Relaxed structures: In0.5Al0.3125Ga0.1875P/In0.5Al0.5P on GaAs(001)

Each layer is strained to the substrate's lattice, and an alloy is one quasirandom cell.

A superlattice of the two layers (Al21Ga5In22P48), relaxed in r2SCAN:
96
Lattice="7.9917 0 0 0 7.9917 0 0 0 34.0651" pbc="T T T"
Al 0.001 4.033 0.691
Al 3.996 4.026 0.715
In 0.004 7.955 0.725
Al 3.994 7.952 0.711
P 1.997 4.01 2.046
P 5.998 4.083 2.006
P 5.88 7.899 2.12
P 2.113 7.977 2.159
Al 2.03 2.029 3.436
Ga 2.028 5.959 3.447
In 5.958 2.03 3.503
Ga 5.961 5.955 3.456
P 0.003 5.988 4.715
P 0.127 1.993 4.823
P 3.989 5.882 4.827
P 3.86 2.105 4.939
In 0.044 4.028 6.317
Al 3.96 4.029 6.314
In 0.046 7.949 6.316
In 3.958 7.953 6.315
P 5.886 3.998 7.675
P 5.999 0.004 7.794
P 2.114 4.105 7.8
P 2.002 7.883 7.918
In 2.035 2.032 9.282
In 5.955 2.038 9.28
Ga 2.037 5.957 9.279
In 5.961 5.96 9.277
P 0.113 5.874 10.653
P 0 2.114 10.772
P 3.886 5.993 10.769
P 3.994 1.989 10.892
Al 0.044 4.032 12.136
Al 3.961 4.026 12.125
In 0.044 7.953 12.113
Al 3.955 7.952 12.154
P 5.985 4.115 13.378
P 2.017 3.989 13.521
P 5.905 7.874 13.485
P 2.09 0.004 13.628
In 5.962 2.03 14.837
Al 2.031 2.026 14.925
Ga 2.028 5.962 14.891
Ga 5.962 5.96 14.865
P 7.983 5.904 16.156
P 0.071 2.091 16.257
P 4.002 5.976 16.262
P 3.928 2.007 16.365
Al 3.997 4.023 17.637
Al 7.987 4.028 17.61
Al 4 7.959 17.629
In 7.983 7.959 17.648
P 1.991 4.023 18.911
P 5.995 4.093 18.961
P 2.114 7.978 19.029
P 5.874 7.899 19.08
In 2.037 2.041 20.49
In 5.959 2.036 20.481
In 2.033 5.962 20.529
Al 5.96 5.96 20.454
P 7.865 5.993 21.853
P 7.99 1.997 21.969
P 4.128 5.879 21.97
P 4.001 2.108 22.087
Al 4.033 4.029 23.453
In 7.949 4.032 23.455
In 4.034 7.956 23.452
In 7.947 7.955 23.453
P 2.105 4.114 24.828
P 5.878 3.999 24.949
P 1.995 7.886 24.943
P 5.991 0.003 25.064
In 2.034 2.037 26.31
Al 5.959 2.032 26.318
Al 2.03 5.964 26.303
Al 5.961 5.966 26.312
P 7.99 5.876 27.573
P 7.88 2.114 27.683
P 3.997 5.998 27.688
P 4.111 1.995 27.798
In 7.948 7.959 29.044
Al 4.028 4.027 29.054
Al 7.952 4.03 29.063
Al 4.032 7.961 29.081
P 2.005 3.99 30.299
P 2.089 0.012 30.41
P 5.976 4.115 30.439
P 5.895 7.881 30.549
In 2.034 2.037 31.917
In 5.959 2.034 31.923
In 2.029 5.962 31.883
Al 5.959 5.963 31.945
P 7.914 5.898 33.296
P 0.003 2.094 33.416
P 4.069 5.977 33.407
P 3.995 2.003 33.529
